Relaxed structures from a DFT study of an adlayer of atomic N on Ni/Si-terminated NiSi(111)

They can include metastable forms and reference structures, such as a clean host or a free molecule. Learned potentials proposed many of the starting structures, and made any amorphous part.

A slab (N10Ni42Si48), relaxed in rev-vdW-DF2 with the first 51 atoms held:
100
Lattice="12.2077 0 0 -3.6401 9.4845 0 0 0 22.5" pbc="T T F"
Si 10.925 0.632 6
Si 5.643 3.794 6
Si 0.36 6.955 6
Ni 10.224 2.833 6.214
Ni 4.942 5.995 6.214
Ni -0.341 9.156 6.214
Si 5.426 0.475 6.349
Si 0.144 3.637 6.349
Si 7.069 6.798 6.349
Si 1.746 1.488 6.425
Si 8.671 4.65 6.425
Si 3.389 7.811 6.425
Ni 3.874 2.291 6.56
Ni -1.409 5.453 6.56
Ni 5.516 8.614 6.56
Si 8.455 1.331 6.774
Si 3.172 4.492 6.774
Si -2.11 7.654 6.774
Ni 6.365 2.25 7.511
Ni 1.083 5.412 7.511
Ni 8.008 8.573 7.511
Ni -0.119 1.743 7.78
Ni 6.806 4.905 7.78
Ni 1.523 8.066 7.78
Si 9.998 2.662 8.517
Si 4.716 5.824 8.517
Si -0.567 8.985 8.517
Ni 2.372 1.702 8.731
Ni 9.297 4.863 8.731
Ni 4.015 8.025 8.731
Si 6.102 0.357 8.942
Si 4.499 2.505 8.866
Si 0.82 3.518 8.942
Si -0.783 5.667 8.866
Si 7.745 6.68 8.942
Si 6.142 8.828 8.866
Ni 8.229 1.16 9.077
Ni 2.947 4.321 9.077
Ni -2.336 7.483 9.077
Si 0.603 0.2 9.291
Si 7.528 3.361 9.291
Si 2.246 6.522 9.291
Ni 10.721 1.119 10.028
Ni 5.438 4.28 10.028
Ni 0.156 7.441 10.028
Ni 4.236 0.612 10.297
Ni -1.046 3.773 10.297
Ni 5.879 6.934 10.297
Si 2.147 1.531 11.033
Si 9.072 4.692 11.033
Si 3.789 7.854 11.033
Ni 6.674 0.571 11.322
Ni 1.399 3.707 11.259
Ni 8.342 6.934 11.268
Si 5.174 2.392 11.439
Si 3.556 4.543 11.399
Si -1.685 7.653 11.448
Si 6.768 8.714 11.361
Si 8.835 1.384 11.478
Si -0.109 5.487 11.48
Ni 2.033 6.284 11.529
Ni 0.411 0.044 11.603
Ni 7.301 3.2 11.746
Si 6.637 5.394 11.77
Si 1.348 8.517 11.838
Si -0.325 2.245 11.923
Ni -0.703 9.394 12.407
Ni 9.818 3.165 12.458
Ni 4.596 6.372 12.624
Ni 3.248 2.619 12.667
Ni -2.091 5.811 12.72
Ni 4.692 8.976 12.861
Ni 0.287 6.895 13.263
Ni 7.28 9.397 13.365
Ni 5.541 2.647 13.702
Si 2.55 6.484 13.815
Si 8.711 7.424 13.789
Si 0.989 0.662 13.903
Si 4.31 4.471 13.864
Si 7.015 1.021 14.007
Ni 6.484 5.051 13.995
Si 8.157 3.572 14.123
N 9.733 4.373 14.145
Si 6.024 7.442 14.126
Ni 1.974 8.68 14.085
Ni -0.705 2.13 14.159
Si 1.719 3.599 14.257
N 2.285 1.928 14.485
Si -0.926 5.022 14.586
N 7.437 6.61 14.645
Si 4.007 1.452 14.73
N 2.786 4.908 14.68
N 5.731 9.021 14.685
N 0.147 3.739 14.776
N -2.45 8.593 14.759
N 8.22 1.983 14.917
Si -0.795 8.105 14.911
Si 9.76 1.163 15.16
N 0.402 9.299 15.169
N -0.497 6.497 15.275

A slab (N10Ni42Si48), relaxed in rev-vdW-DF2 with the first 51 atoms held:
100
Lattice="12.2077 0 0 -3.6401 9.4845 0 0 0 22.5" pbc="T T F"
Si 10.925 0.632 6
Si 5.643 3.794 6
Si 0.36 6.955 6
Ni 10.224 2.833 6.214
Ni 4.942 5.995 6.214
Ni -0.341 9.156 6.214
Si 5.426 0.475 6.349
Si 0.144 3.637 6.349
Si 7.069 6.798 6.349
Si 1.746 1.488 6.425
Si 8.671 4.65 6.425
Si 3.389 7.811 6.425
Ni 3.874 2.291 6.56
Ni -1.409 5.453 6.56
Ni 5.516 8.614 6.56
Si 8.455 1.331 6.774
Si 3.172 4.492 6.774
Si -2.11 7.654 6.774
Ni 6.365 2.25 7.511
Ni 1.083 5.412 7.511
Ni 8.008 8.573 7.511
Ni -0.119 1.743 7.78
Ni 6.806 4.905 7.78
Ni 1.523 8.066 7.78
Si 9.998 2.662 8.517
Si 4.716 5.824 8.517
Si -0.567 8.985 8.517
Ni 2.372 1.702 8.731
Ni 9.297 4.863 8.731
Ni 4.015 8.025 8.731
Si 6.102 0.357 8.942
Si 4.499 2.505 8.866
Si 0.82 3.518 8.942
Si -0.783 5.667 8.866
Si 7.745 6.68 8.942
Si 6.142 8.828 8.866
Ni 8.229 1.16 9.077
Ni 2.947 4.321 9.077
Ni -2.336 7.483 9.077
Si 0.603 0.2 9.291
Si 7.528 3.361 9.291
Si 2.246 6.522 9.291
Ni 10.721 1.119 10.028
Ni 5.438 4.28 10.028
Ni 0.156 7.441 10.028
Ni 4.236 0.612 10.297
Ni -1.046 3.773 10.297
Ni 5.879 6.934 10.297
Si 2.147 1.531 11.033
Si 9.072 4.692 11.033
Si 3.789 7.854 11.033
Ni 6.714 0.552 11.262
Si 5.339 2.376 11.325
Ni 8.319 6.914 11.325
Si 3.543 4.478 11.354
Si -0.166 5.56 11.39
Si -1.722 7.688 11.359
Ni 7.421 3.159 11.54
Si 6.831 8.694 11.486
Ni 0.419 0.029 11.607
Si 8.869 1.312 11.569
Ni 1.372 3.717 11.588
Ni 1.992 6.306 11.665
Si 1.375 8.515 11.729
Si -0.373 2.191 11.769
Si 6.613 5.324 11.86
Ni 9.866 3.127 12.532
Ni 4.478 6.179 12.509
Ni -0.701 9.394 12.533
Ni 3.478 2.5 12.628
Ni -2.121 5.82 12.738
Ni 4.895 8.835 12.713
Ni 10.77 0.711 13.275
Ni 5.87 2.755 13.523
Ni 0.357 5.338 13.584
Si 8.448 7.248 13.661
Si 4.525 0.906 13.83
Si 0.869 0.478 13.883
Si 4.38 4.328 13.88
Ni 1.077 7.835 13.893
Ni -0.346 2.786 13.99
Si 1.824 3.437 14.012
Si 2.562 6.174 13.97
Ni 6.45 5.123 14.144
Si -1.126 7.587 14.136
Si 10.368 4.314 14.46
Si 7.109 0.095 14.552
N -1.288 5.928 14.615
N 7.075 6.929 14.618
N 4.436 8.183 14.623
N -2.652 8.348 14.577
N 1.278 1.941 14.694
Si 6.139 8.347 14.735
N 2.901 4.614 14.822
N 1.821 9.377 14.834
Si 9.552 1.765 14.937
N 7.781 1.599 15.03
Si 7.564 3.378 15.084
N 10.371 0.332 15.37
N 9.305 3.451 15.538

A slab (N10Ni42Si48), relaxed in rev-vdW-DF2 with the first 51 atoms held:
100
Lattice="12.2077 0 0 -3.6401 9.4845 0 0 0 22.5" pbc="T T F"
Si 10.925 0.632 6
Si 5.643 3.794 6
Si 0.36 6.955 6
Ni 10.224 2.833 6.214
Ni 4.942 5.995 6.214
Ni -0.341 9.156 6.214
Si 5.426 0.475 6.349
Si 0.144 3.637 6.349
Si 7.069 6.798 6.349
Si 1.746 1.488 6.425
Si 8.671 4.65 6.425
Si 3.389 7.811 6.425
Ni 3.874 2.291 6.56
Ni -1.409 5.453 6.56
Ni 5.516 8.614 6.56
Si 8.455 1.331 6.774
Si 3.172 4.492 6.774
Si -2.11 7.654 6.774
Ni 6.365 2.25 7.511
Ni 1.083 5.412 7.511
Ni 8.008 8.573 7.511
Ni -0.119 1.743 7.78
Ni 6.806 4.905 7.78
Ni 1.523 8.066 7.78
Si 9.998 2.662 8.517
Si 4.716 5.824 8.517
Si -0.567 8.985 8.517
Ni 2.372 1.702 8.731
Ni 9.297 4.863 8.731
Ni 4.015 8.025 8.731
Si 6.102 0.357 8.942
Si 4.499 2.505 8.866
Si 0.82 3.518 8.942
Si -0.783 5.667 8.866
Si 7.745 6.68 8.942
Si 6.142 8.828 8.866
Ni 8.229 1.16 9.077
Ni 2.947 4.321 9.077
Ni -2.336 7.483 9.077
Si 0.603 0.2 9.291
Si 7.528 3.361 9.291
Si 2.246 6.522 9.291
Ni 10.721 1.119 10.028
Ni 5.438 4.28 10.028
Ni 0.156 7.441 10.028
Ni 4.236 0.612 10.297
Ni -1.046 3.773 10.297
Ni 5.879 6.934 10.297
Si 2.147 1.531 11.033
Si 9.072 4.692 11.033
Si 3.789 7.854 11.033
Ni 8.348 6.871 11.206
Si 8.814 1.34 11.34
Ni 6.687 0.58 11.377
Si 5.156 2.403 11.446
Ni 1.419 3.751 11.359
Si 3.572 4.515 11.409
Si -0.03 5.56 11.355
Si -1.765 7.674 11.397
Ni 0.411 0.001 11.541
Si 6.863 8.669 11.48
Ni 2.107 6.357 11.633
Ni 7.321 3.196 11.69
Si 6.653 5.383 11.729
Si -0.265 2.189 11.786
Si 1.327 8.526 11.758
Ni 9.854 3.071 12.459
Ni 4.636 6.257 12.545
Ni -0.716 9.35 12.498
Ni -1.941 5.712 12.622
Ni 3.218 2.547 12.809
Ni 4.889 8.875 12.836
Ni 0.472 5.675 13.525
Ni 5.578 2.43 13.648
Ni 7.313 9.111 13.717
Si 9.547 1.267 13.785
Si -0.943 7.389 13.811
Si 7.025 0.723 13.928
Si 4.342 4.274 13.89
Ni 6.496 4.782 13.866
Ni 1.193 8.165 13.949
Ni -0.549 1.935 14.043
Si 1.805 3.794 14.083
Si -1.327 4.172 14.206
Si 2.829 6.604 14.209
Si 6.194 7.303 14.234
Si 8.171 3.429 14.313
N 4.449 7.402 14.262
Si 3.776 0.892 14.41
N 5.49 0.49 14.631
Si 8.998 6.149 14.694
N 8.219 1.722 14.84
N 0.252 3.808 14.798
N 2.991 4.937 14.824
N -0.103 0.367 14.935
N 7.302 6.209 14.916
N -2.152 7.491 15.146
N 9.424 4.478 15.169
Si -2.266 9.22 15.337
N 2.756 0.551 15.694

A slab (N12Ni42Si48), relaxed in rev-vdW-DF2 with the first 51 atoms held:
102
Lattice="12.2077 0 0 -3.6401 9.4845 0 0 0 22.5" pbc="T T F"
Si 10.925 0.632 6
Si 5.643 3.794 6
Si 0.36 6.955 6
Ni 10.224 2.833 6.214
Ni 4.942 5.995 6.214
Ni -0.341 9.156 6.214
Si 5.426 0.475 6.349
Si 0.144 3.637 6.349
Si 7.069 6.798 6.349
Si 1.746 1.488 6.425
Si 8.671 4.65 6.425
Si 3.389 7.811 6.425
Ni 3.874 2.291 6.56
Ni -1.409 5.453 6.56
Ni 5.516 8.614 6.56
Si 8.455 1.331 6.774
Si 3.172 4.492 6.774
Si -2.11 7.654 6.774
Ni 6.365 2.25 7.511
Ni 1.083 5.412 7.511
Ni 8.008 8.573 7.511
Ni -0.119 1.743 7.78
Ni 6.806 4.905 7.78
Ni 1.523 8.066 7.78
Si 9.998 2.662 8.517
Si 4.716 5.824 8.517
Si -0.567 8.985 8.517
Ni 2.372 1.702 8.731
Ni 9.297 4.863 8.731
Ni 4.015 8.025 8.731
Si 6.102 0.357 8.942
Si 4.499 2.505 8.866
Si 0.82 3.518 8.942
Si -0.783 5.667 8.866
Si 7.745 6.68 8.942
Si 6.142 8.828 8.866
Ni 8.229 1.16 9.077
Ni 2.947 4.321 9.077
Ni -2.336 7.483 9.077
Si 0.603 0.2 9.291
Si 7.528 3.361 9.291
Si 2.246 6.522 9.291
Ni 10.721 1.119 10.028
Ni 5.438 4.28 10.028
Ni 0.156 7.441 10.028
Ni 4.236 0.612 10.297
Ni -1.046 3.773 10.297
Ni 5.879 6.934 10.297
Si 2.147 1.531 11.033
Si 9.072 4.692 11.033
Si 3.789 7.854 11.033
Ni 8.355 6.921 11.205
Ni 6.755 0.568 11.318
Si -1.729 7.846 11.345
Ni 1.355 3.722 11.426
Si 3.536 4.502 11.444
Si -0.094 5.505 11.4
Si 6.907 8.728 11.387
Si 8.9 1.383 11.493
Si 5.169 2.377 11.464
Ni 7.279 3.167 11.645
Ni 2.042 6.348 11.569
Ni 0.409 0.129 11.676
Si 6.524 5.354 11.814
Si 1.41 8.587 11.898
Si -0.465 2.278 11.975
Ni 9.699 3.272 12.518
Ni 4.5 6.269 12.467
Ni -0.63 9.402 12.509
Ni 3.237 2.54 12.611
Ni -2.042 5.962 12.602
Ni 5.12 8.817 12.667
Ni 0.227 6.944 13.143
Si 8.089 6.4 13.452
Si 6.528 0.92 13.621
Ni 5.435 2.928 13.684
Ni 7.566 8.55 13.652
Si 1.377 3.708 13.92
Si 2.319 6.39 13.855
Si 0.523 0.964 14.044
Ni 6.376 5.182 14.062
Si 7.863 3.34 14.184
N 1.908 2.083 14.328
Ni 1.598 8.739 14.341
Ni 10.988 2.307 14.363
Si -1.438 4.871 14.433
Si 9.372 0.841 14.462
Si -1.416 8.282 14.487
N 7.803 1.604 14.643
N -1.159 6.586 14.562
Si 4.687 7.277 14.634
N 5.779 8.611 14.612
Si 3.558 1.632 14.691
N 9.533 3.663 14.673
N -0.116 3.865 14.694
N 2.494 4.84 14.654
N 3.011 7.639 14.844
N -2.962 8.903 14.773
N -0.109 9.404 14.829
Si 4.095 4.456 15.158
N 5.087 5.791 15.434
N 4.423 2.843 15.522

A slab (N12Ni42Si48), relaxed in rev-vdW-DF2 with the first 51 atoms held:
102
Lattice="12.2077 0 0 -3.6401 9.4845 0 0 0 22.5" pbc="T T F"
Si 10.925 0.632 6
Si 5.643 3.794 6
Si 0.36 6.955 6
Ni 10.224 2.833 6.214
Ni 4.942 5.995 6.214
Ni -0.341 9.156 6.214
Si 5.426 0.475 6.349
Si 0.144 3.637 6.349
Si 7.069 6.798 6.349
Si 1.746 1.488 6.425
Si 8.671 4.65 6.425
Si 3.389 7.811 6.425
Ni 3.874 2.291 6.56
Ni -1.409 5.453 6.56
Ni 5.516 8.614 6.56
Si 8.455 1.331 6.774
Si 3.172 4.492 6.774
Si -2.11 7.654 6.774
Ni 6.365 2.25 7.511
Ni 1.083 5.412 7.511
Ni 8.008 8.573 7.511
Ni -0.119 1.743 7.78
Ni 6.806 4.905 7.78
Ni 1.523 8.066 7.78
Si 9.998 2.662 8.517
Si 4.716 5.824 8.517
Si -0.567 8.985 8.517
Ni 2.372 1.702 8.731
Ni 9.297 4.863 8.731
Ni 4.015 8.025 8.731
Si 6.102 0.357 8.942
Si 4.499 2.505 8.866
Si 0.82 3.518 8.942
Si -0.783 5.667 8.866
Si 7.745 6.68 8.942
Si 6.142 8.828 8.866
Ni 8.229 1.16 9.077
Ni 2.947 4.321 9.077
Ni -2.336 7.483 9.077
Si 0.603 0.2 9.291
Si 7.528 3.361 9.291
Si 2.246 6.522 9.291
Ni 10.721 1.119 10.028
Ni 5.438 4.28 10.028
Ni 0.156 7.441 10.028
Ni 4.236 0.612 10.297
Ni -1.046 3.773 10.297
Ni 5.879 6.934 10.297
Si 2.147 1.531 11.033
Si 9.072 4.692 11.033
Si 3.789 7.854 11.033
Si 5.181 2.398 11.327
Ni 8.327 6.933 11.285
Ni 6.675 0.62 11.414
Si 8.863 1.425 11.433
Ni 1.43 3.71 11.366
Si -0.066 5.471 11.437
Si -1.725 7.723 11.434
Si 6.805 8.739 11.401
Si 3.589 4.548 11.525
Ni 7.318 3.19 11.588
Ni 2.07 6.295 11.552
Ni 0.365 0.05 11.712
Si -0.364 2.253 11.842
Si 1.419 8.543 11.8
Si 6.681 5.423 11.89
Ni -0.679 9.428 12.436
Ni 3.312 2.498 12.618
Ni 9.761 3.2 12.557
Ni 4.629 6.302 12.569
Ni 4.936 8.955 12.628
Ni -2.087 5.839 12.696
Ni 0.122 7.121 12.956
Ni 5.45 3.815 13.154
Ni 7.215 8.984 13.645
Si 6.419 1.764 13.651
Si 1.609 3.543 13.913
Si 8.68 7.304 13.885
Si 0.934 0.511 13.979
Ni 11.375 1.978 14.03
Si 8.046 4.068 14.047
Ni 1.578 9.37 13.958
Ni 6.724 5.884 14.113
Si 9.229 1.32 14.245
N 9.697 4.628 14.251
N 2.172 1.898 14.364
Si -0.864 5.065 14.423
N 0.027 3.633 14.501
Si 1.712 6.499 14.468
N 7.822 2.344 14.602
Si 4.306 7.737 14.574
N 5.385 9.103 14.57
Si 4.14 4.755 14.747
N 2.423 4.911 14.71
Si 3.851 1.593 14.824
Si -0.607 8.248 14.83
N -2.344 8.42 14.808
N 2.652 7.837 14.881
N 5.014 6.217 14.994
N 4.638 3.139 15.054
N -0.021 6.514 15.116
N 3.902 0.052 15.556

A slab (N12Ni42Si48), relaxed in rev-vdW-DF2 with the first 51 atoms held:
102
Lattice="12.2077 0 0 -3.6401 9.4845 0 0 0 22.5" pbc="T T F"
Si 10.925 0.632 6
Si 5.643 3.794 6
Si 0.36 6.955 6
Ni 10.224 2.833 6.214
Ni 4.942 5.995 6.214
Ni -0.341 9.156 6.214
Si 5.426 0.475 6.349
Si 0.144 3.637 6.349
Si 7.069 6.798 6.349
Si 1.746 1.488 6.425
Si 8.671 4.65 6.425
Si 3.389 7.811 6.425
Ni 3.874 2.291 6.56
Ni -1.409 5.453 6.56
Ni 5.516 8.614 6.56
Si 8.455 1.331 6.774
Si 3.172 4.492 6.774
Si -2.11 7.654 6.774
Ni 6.365 2.25 7.511
Ni 1.083 5.412 7.511
Ni 8.008 8.573 7.511
Ni -0.119 1.743 7.78
Ni 6.806 4.905 7.78
Ni 1.523 8.066 7.78
Si 9.998 2.662 8.517
Si 4.716 5.824 8.517
Si -0.567 8.985 8.517
Ni 2.372 1.702 8.731
Ni 9.297 4.863 8.731
Ni 4.015 8.025 8.731
Si 6.102 0.357 8.942
Si 4.499 2.505 8.866
Si 0.82 3.518 8.942
Si -0.783 5.667 8.866
Si 7.745 6.68 8.942
Si 6.142 8.828 8.866
Ni 8.229 1.16 9.077
Ni 2.947 4.321 9.077
Ni -2.336 7.483 9.077
Si 0.603 0.2 9.291
Si 7.528 3.361 9.291
Si 2.246 6.522 9.291
Ni 10.721 1.119 10.028
Ni 5.438 4.28 10.028
Ni 0.156 7.441 10.028
Ni 4.236 0.612 10.297
Ni -1.046 3.773 10.297
Ni 5.879 6.934 10.297
Si 2.147 1.531 11.033
Si 9.072 4.692 11.033
Si 3.789 7.854 11.033
Ni 1.409 3.694 11.158
Ni 6.665 0.539 11.308
Si 5.336 2.381 11.316
Si 6.845 8.709 11.339
Si 8.807 1.348 11.381
Si 3.538 4.396 11.42
Ni 8.317 6.908 11.445
Si -0.066 5.489 11.515
Si -1.683 7.62 11.478
Ni 0.431 0.005 11.58
Ni 7.392 3.241 11.619
Ni 2.043 6.285 11.586
Si -0.249 2.226 11.77
Si 6.567 5.408 11.834
Si 1.357 8.568 12.069
Ni 9.838 3.046 12.389
Ni 4.425 6.187 12.504
Ni -0.776 9.391 12.503
Ni 3.549 2.362 12.559
Ni 4.981 8.936 12.593
Ni -2.005 5.7 12.677
Ni 0.319 6.897 13.387
Ni 6.075 2.418 13.512
Ni 7.413 8.979 13.464
Si 2.369 6.102 13.935
Si 0.946 0.12 13.972
Ni -0.681 1.895 13.962
Si 8.097 3.762 13.952
Ni 6.166 5.101 14.005
Si 9.501 1.203 14.081
Si 4.164 4.052 14.068
Si 8.482 6.851 14.24
Si 5.135 7.452 14.396
Si 3.365 1.01 14.541
N 4.4 2.384 14.479
N 9.252 5.169 14.516
N 2.491 4.447 14.632
Si -1.137 5.037 14.638
N 5.002 9.225 14.641
Si 7.081 0.649 14.712
N 6.792 6.882 14.717
N 8.192 2.175 14.81
Si 1.305 3.23 14.765
N 3.41 7.171 14.805
Ni 1.915 8.439 14.79
N 1.707 1.57 14.941
N -0.338 3.552 14.863
N -2.578 8.081 14.965
Si -0.867 7.857 15.166
N -0.321 6.295 15.412
N 0.2 9.149 15.493

A slab (N14Ni42Si48), relaxed in rev-vdW-DF2 with the first 51 atoms held:
104
Lattice="12.2077 0 0 -3.6401 9.4845 0 0 0 22.5" pbc="T T F"
Si 10.925 0.632 6
Si 5.643 3.794 6
Si 0.36 6.955 6
Ni 10.224 2.833 6.214
Ni 4.942 5.995 6.214
Ni -0.341 9.156 6.214
Si 5.426 0.475 6.349
Si 0.144 3.637 6.349
Si 7.069 6.798 6.349
Si 1.746 1.488 6.425
Si 8.671 4.65 6.425
Si 3.389 7.811 6.425
Ni 3.874 2.291 6.56
Ni -1.409 5.453 6.56
Ni 5.516 8.614 6.56
Si 8.455 1.331 6.774
Si 3.172 4.492 6.774
Si -2.11 7.654 6.774
Ni 6.365 2.25 7.511
Ni 1.083 5.412 7.511
Ni 8.008 8.573 7.511
Ni -0.119 1.743 7.78
Ni 6.806 4.905 7.78
Ni 1.523 8.066 7.78
Si 9.998 2.662 8.517
Si 4.716 5.824 8.517
Si -0.567 8.985 8.517
Ni 2.372 1.702 8.731
Ni 9.297 4.863 8.731
Ni 4.015 8.025 8.731
Si 6.102 0.357 8.942
Si 4.499 2.505 8.866
Si 0.82 3.518 8.942
Si -0.783 5.667 8.866
Si 7.745 6.68 8.942
Si 6.142 8.828 8.866
Ni 8.229 1.16 9.077
Ni 2.947 4.321 9.077
Ni -2.336 7.483 9.077
Si 0.603 0.2 9.291
Si 7.528 3.361 9.291
Si 2.246 6.522 9.291
Ni 10.721 1.119 10.028
Ni 5.438 4.28 10.028
Ni 0.156 7.441 10.028
Ni 4.236 0.612 10.297
Ni -1.046 3.773 10.297
Ni 5.879 6.934 10.297
Si 2.147 1.531 11.033
Si 9.072 4.692 11.033
Si 3.789 7.854 11.033
Ni 1.349 3.667 11.221
Ni 6.732 0.563 11.302
Si 6.805 8.746 11.304
Si 5.201 2.375 11.383
Si 3.508 4.386 11.365
Ni 8.316 6.902 11.397
Si -1.702 7.71 11.411
Ni 7.379 3.066 11.503
Si -0.049 5.549 11.461
Ni -3.22 9.472 11.485
Si 8.908 1.35 11.602
Ni 2.097 6.263 11.6
Si 6.659 5.263 11.77
Si 1.4 8.512 11.771
Si -0.386 2.138 11.909
Ni 4.6 6.158 12.298
Ni -0.625 9.443 12.425
Ni 3.276 2.563 12.714
Ni 9.783 3.273 12.652
Ni 5.008 8.761 12.699
Ni -1.942 5.853 12.777
Ni 7.571 8.806 13.335
Ni 5.96 2.031 13.441
Ni 6.954 4.165 13.765
Ni 0.796 5.935 13.819
Si 8.371 6.744 13.795
Si 2.887 6.571 13.868
Ni 11.084 1.699 14.08
Si 4.709 3.923 14.056
Ni 1.297 8.372 14.075
Si -1.499 7.606 14.211
Si 5.786 6.634 14.26
Si -1.086 4.349 14.428
N 4.321 5.648 14.423
N 3.153 8.152 14.435
N -0.421 8.863 14.354
Si 1.673 2.853 14.546
N 5.906 8.29 14.515
Si 6.859 0.345 14.582
N 0.57 4.075 14.645
Si 3.462 1.089 14.661
N 7.223 5.844 14.679
N -1.029 6.049 14.691
N 5.213 0.818 14.843
Si 8.277 2.761 14.768
N 3.407 2.978 14.774
N 9.95 3.182 14.791
N -3.05 8.068 14.823
Si 0.325 0.283 15.133
Si 9.719 0.268 15.292
N 1.718 1.281 15.291
N 8.213 1.101 15.43
N 11.153 0.801 15.997

A slab (N14Ni42Si48), relaxed in rev-vdW-DF2 with the first 51 atoms held:
104
Lattice="12.2077 0 0 -3.6401 9.4845 0 0 0 22.5" pbc="T T F"
Si 10.925 0.632 6
Si 5.643 3.794 6
Si 0.36 6.955 6
Ni 10.224 2.833 6.214
Ni 4.942 5.995 6.214
Ni -0.341 9.156 6.214
Si 5.426 0.475 6.349
Si 0.144 3.637 6.349
Si 7.069 6.798 6.349
Si 1.746 1.488 6.425
Si 8.671 4.65 6.425
Si 3.389 7.811 6.425
Ni 3.874 2.291 6.56
Ni -1.409 5.453 6.56
Ni 5.516 8.614 6.56
Si 8.455 1.331 6.774
Si 3.172 4.492 6.774
Si -2.11 7.654 6.774
Ni 6.365 2.25 7.511
Ni 1.083 5.412 7.511
Ni 8.008 8.573 7.511
Ni -0.119 1.743 7.78
Ni 6.806 4.905 7.78
Ni 1.523 8.066 7.78
Si 9.998 2.662 8.517
Si 4.716 5.824 8.517
Si -0.567 8.985 8.517
Ni 2.372 1.702 8.731
Ni 9.297 4.863 8.731
Ni 4.015 8.025 8.731
Si 6.102 0.357 8.942
Si 4.499 2.505 8.866
Si 0.82 3.518 8.942
Si -0.783 5.667 8.866
Si 7.745 6.68 8.942
Si 6.142 8.828 8.866
Ni 8.229 1.16 9.077
Ni 2.947 4.321 9.077
Ni -2.336 7.483 9.077
Si 0.603 0.2 9.291
Si 7.528 3.361 9.291
Si 2.246 6.522 9.291
Ni 10.721 1.119 10.028
Ni 5.438 4.28 10.028
Ni 0.156 7.441 10.028
Ni 4.236 0.612 10.297
Ni -1.046 3.773 10.297
Ni 5.879 6.934 10.297
Si 2.147 1.531 11.033
Si 9.072 4.692 11.033
Si 3.789 7.854 11.033
Ni 6.767 0.566 11.193
Ni 8.398 6.891 11.174
Si 5.17 2.383 11.32
Ni 1.426 3.679 11.255
Si 6.978 8.702 11.326
Si 0.052 5.489 11.375
Si 8.902 1.376 11.468
Ni 2.116 6.31 11.538
Si -1.693 7.698 11.535
Ni 0.459 0.015 11.583
Ni 7.33 3.191 11.555
Si 3.547 4.466 11.558
Si 1.284 8.604 11.827
Si -0.411 2.214 11.924
Si 6.679 5.497 12.09
Ni -1.868 5.63 12.47
Ni 4.511 6.283 12.473
Ni 2.941 0.007 12.55
Ni 5.154 8.782 12.559
Ni 3.192 2.556 12.765
Ni 9.563 3.145 12.822
Ni 0.085 7.139 13.035
Ni 5.494 3.725 13.143
Ni 5.298 1.072 13.154
Ni 2.833 8.187 13.308
N 7.231 6.139 13.708
Si 7.443 2.738 13.786
Si 8.864 6.29 14.048
Si 9.525 0.995 14.099
Ni -0.79 2.163 14.196
Si 5.926 7.172 14.151
Ni 8.316 9.299 14.235
Si 1.882 3.853 14.282
N 9.77 4.818 14.261
N 6.257 8.819 14.315
N 0.226 3.82 14.545
Si -0.743 5.168 14.476
Si 3.763 1.117 14.804
N 2.467 2.312 14.829
Si 4.62 4.693 14.849
N -2.894 7.725 14.786
Si -1.197 7.972 14.807
N 7.987 1.43 14.859
Si 6.586 0.379 15.024
Si 3.265 6.732 14.956
N 2.869 5.039 15.069
N -0.185 6.637 15.078
Si 1.347 1.012 15.229
N 5.308 1.422 15.339
N 4.952 6.351 15.323
N 2.833 8.257 15.43
N -0.935 9.465 15.624
N -0.264 1.13 15.666

A slab (N14Ni42Si48), relaxed in rev-vdW-DF2 with the first 51 atoms held:
104
Lattice="12.2077 0 0 -3.6401 9.4845 0 0 0 22.5" pbc="T T F"
Si 10.925 0.632 6
Si 5.643 3.794 6
Si 0.36 6.955 6
Ni 10.224 2.833 6.214
Ni 4.942 5.995 6.214
Ni -0.341 9.156 6.214
Si 5.426 0.475 6.349
Si 0.144 3.637 6.349
Si 7.069 6.798 6.349
Si 1.746 1.488 6.425
Si 8.671 4.65 6.425
Si 3.389 7.811 6.425
Ni 3.874 2.291 6.56
Ni -1.409 5.453 6.56
Ni 5.516 8.614 6.56
Si 8.455 1.331 6.774
Si 3.172 4.492 6.774
Si -2.11 7.654 6.774
Ni 6.365 2.25 7.511
Ni 1.083 5.412 7.511
Ni 8.008 8.573 7.511
Ni -0.119 1.743 7.78
Ni 6.806 4.905 7.78
Ni 1.523 8.066 7.78
Si 9.998 2.662 8.517
Si 4.716 5.824 8.517
Si -0.567 8.985 8.517
Ni 2.372 1.702 8.731
Ni 9.297 4.863 8.731
Ni 4.015 8.025 8.731
Si 6.102 0.357 8.942
Si 4.499 2.505 8.866
Si 0.82 3.518 8.942
Si -0.783 5.667 8.866
Si 7.745 6.68 8.942
Si 6.142 8.828 8.866
Ni 8.229 1.16 9.077
Ni 2.947 4.321 9.077
Ni -2.336 7.483 9.077
Si 0.603 0.2 9.291
Si 7.528 3.361 9.291
Si 2.246 6.522 9.291
Ni 10.721 1.119 10.028
Ni 5.438 4.28 10.028
Ni 0.156 7.441 10.028
Ni 4.236 0.612 10.297
Ni -1.046 3.773 10.297
Ni 5.879 6.934 10.297
Si 2.147 1.531 11.033
Si 9.072 4.692 11.033
Si 3.789 7.854 11.033
Ni 1.373 3.677 11.243
Si 6.878 8.722 11.286
Ni 6.672 0.533 11.359
Si 5.176 2.375 11.445
Si 3.529 4.424 11.442
Ni 8.351 6.889 11.363
Si -1.694 7.72 11.365
Ni 0.436 0.015 11.519
Si 8.841 1.277 11.501
Ni 7.346 3.06 11.506
Si -0.041 5.54 11.481
Ni 2.09 6.277 11.532
Si 6.65 5.322 11.697
Si 1.317 8.48 11.833
Si -0.357 2.158 11.91
Ni 4.565 6.189 12.377
Ni 2.938 0 12.508
Ni 9.739 3.115 12.539
Ni 3.256 2.578 12.735
Ni -1.938 5.775 12.693
Ni 5.114 8.73 12.655
Ni 7.563 8.706 13.343
Ni 5.923 2.066 13.562
Ni 6.737 4.294 13.622
Ni 0.168 6.068 13.838
Si 8.566 6.642 13.831
Si -1.252 7.778 13.88
Ni 11.255 1.637 14.077
Ni 0.934 8.427 14.066
Si 1.771 3.707 14.222
Si -1.212 4.186 14.249
Si 3.182 6.377 14.303
N 1.822 5.381 14.438
Si 5.835 6.506 14.398
N 5.863 8.197 14.448
N 0.181 3.178 14.537
N 9.624 3.152 14.627
Si 3.359 1.179 14.677
N 7.359 5.813 14.678
N -2.852 7.994 14.676
Si 6.65 0.124 14.791
Si 7.98 2.65 14.772
N 3.356 3.018 14.831
N 2.746 7.962 14.754
N 5.053 0.748 14.867
Si 4.851 3.935 14.956
Si 9.741 0.255 15.089
N 4.542 5.627 15.247
Si 0.547 0.145 15.296
N 8.123 0.966 15.309
N 6.376 3.182 15.293
N 2.057 0.725 15.619
N 11.211 0.591 15.89
